Relaxed structures from a DFT study of As on Si's site next to S on O's site in SiO2 (P3221)

They can include metastable forms, forms that only their symmetry keeps from distorting, and reference structures, such as a clean host or a free molecule. Many lattices were held, and may come from another functional. Learned potentials proposed many of the starting structures, and made any amorphous part.

A supercell with the defect (1 As, 95 O, 1 S and 47 Si atoms, charge +1), relaxed in r2SCAN:
144
Lattice="-12.2981 4.2602 0 -2.4596 -12.7805 0 7.3788 4.2602 10.8321" pbc="T T T"
Si -6.061 -10.538 0.006
Si -8.545 -6.251 0.009
Si -3.602 -6.259 0.035
Si -8.572 2.252 0.072
O -4.605 -10.267 0.642
O -11.983 -6.035 0.622
O -7.073 -6.02 0.619
O -9.507 -1.792 0.633
O -4.555 -1.678 0.554
O -11.947 2.465 0.636
O -7.06 2.463 0.592
O -2.151 -6.018 0.702
O -6.992 -2.434 1.118
O -2.145 -11.025 1.167
O -9.533 -6.781 1.179
O -4.612 -6.772 1.185
O -11.972 -2.485 1.168
O -2.129 -2.474 1.156
O -4.606 1.761 1.175
O -9.493 1.856 1.336
Si -3.606 -10.784 1.808
Si -11 -6.525 1.803
Si -6.083 -6.523 1.793
Si -1.126 -6.546 1.831
Si -8.454 -2.271 1.76
Si -3.609 -2.221 1.753
Si -6.076 1.997 1.794
Si -11.001 2.031 1.865
O -6.605 -7.909 2.429
O -8.87 -3.727 2.351
O -4.192 -3.601 2.355
O -6.6 0.616 2.443
O -1.674 0.611 2.44
O -11.563 -7.865 2.496
O -1.624 -7.935 2.478
O 0.781 -3.632 2.492
O -6.044 -5.385 2.942
O -10.901 -5.347 2.921
O -3.56 -1.133 2.949
O -6.043 3.136 2.944
O -3.536 -9.67 2.979
O -1.035 -5.457 3.042
O -8.429 -1.189 2.967
O 1.277 -1.104 3.019
Si -9.873 -4.257 3.487
Si -5.109 -4.215 3.535
Si -7.562 -8.503 3.587
Si -2.6 -8.532 3.626
Si -0.191 -4.227 3.621
Si -7.523 -0.01 3.611
Si -2.627 0.012 3.601
Si -10.041 4.274 3.65
O -10.733 -2.902 3.92
O -3.529 -7.353 4.224
O -8.479 -7.312 4.188
O -6.034 -3.079 4.21
O -3.558 1.175 4.22
O -1.122 -3.111 4.287
O -8.487 1.114 4.252
O 1.313 1.14 4.308
O -4.153 -4.827 4.688
O -1.698 -9.141 4.825
O -9.108 -4.819 4.791
O -6.586 -0.598 4.795
O -1.713 -0.607 4.787
O -9.091 3.624 4.782
O -4.191 3.664 4.776
O 0.788 -4.759 4.875
Si -3.661 -6.204 5.344
As 1.421 -6.25 5.348
Si -8.55 -6.232 5.387
Si -6.033 -1.985 5.4
Si -1.169 -1.97 5.447
Si -8.549 2.242 5.414
Si -3.64 2.278 5.399
Si 1.259 2.247 5.477
O -7.098 -5.984 6.035
O -2.201 -5.894 6.005
O -4.562 -1.783 6.022
O -9.326 -1.674 5.957
O 0.306 -1.742 6.059
O 2.729 2.431 6.119
O -7.091 2.495 6.052
O -2.183 2.516 6.056
O -4.638 -6.701 6.528
O -7.077 6.004 6.539
O -6.988 -2.509 6.609
O -2.13 -2.492 6.636
O 2.753 -2.538 6.579
O -4.628 1.747 6.561
S 0.372 -7.447 6.715
O 0.259 1.788 6.657
Si -6.097 -6.508 7.194
Si -8.435 -2.267 7.249
Si -3.615 -2.286 7.234
Si 1.3 -2.269 7.224
Si 3.786 1.935 7.239
Si -6.081 1.994 7.212
Si -1.232 1.967 7.244
Si -1.438 -6.461 7.287
O -4.141 -3.684 7.85
O 0.754 -3.664 7.84
O -9.062 -3.63 7.821
O -1.752 0.553 7.819
O -4.135 4.873 7.822
O -2.095 -7.792 7.869
O 3.305 0.539 7.874
O -6.603 0.61 7.856
O -6.036 -5.413 8.38
O -1.169 -5.353 8.395
O 3.839 -5.404 8.395
O -3.607 -1.188 8.421
O 1.386 -1.173 8.407
O -5.996 3.106 8.383
O 3.899 3.058 8.406
O -1.234 3.025 8.475
Si 2.355 -8.545 9.031
Si -5.086 -4.28 9.024
Si -0.168 -4.246 9.033
Si -7.519 0.013 9.041
Si -2.66 -0.03 9.027
Si 2.333 -0.028 9.038
Si -5.05 4.252 9.008
Si -0.356 4.217 9.101
O 1.418 1.164 9.622
O 1.41 -7.425 9.7
O -6.014 -3.122 9.656
O -1.095 -3.105 9.673
O 3.848 -3.105 9.688
O -3.574 1.135 9.661
O -5.985 5.396 9.657
O -1.288 5.286 9.851
O 0.791 3.666 10.093
O -4.157 -4.915 10.188
O 0.771 -4.92 10.154
O -6.588 -0.616 10.198
O -1.709 -0.616 10.197
O 3.244 -0.616 10.234
O -4.106 3.647 10.176
O 5.801 3.652 10.162
Si -6.07 -2.008 10.827
Si -3.597 2.259 10.821
Si 1.363 2.309 10.759
Si 6.269 2.254 10.82
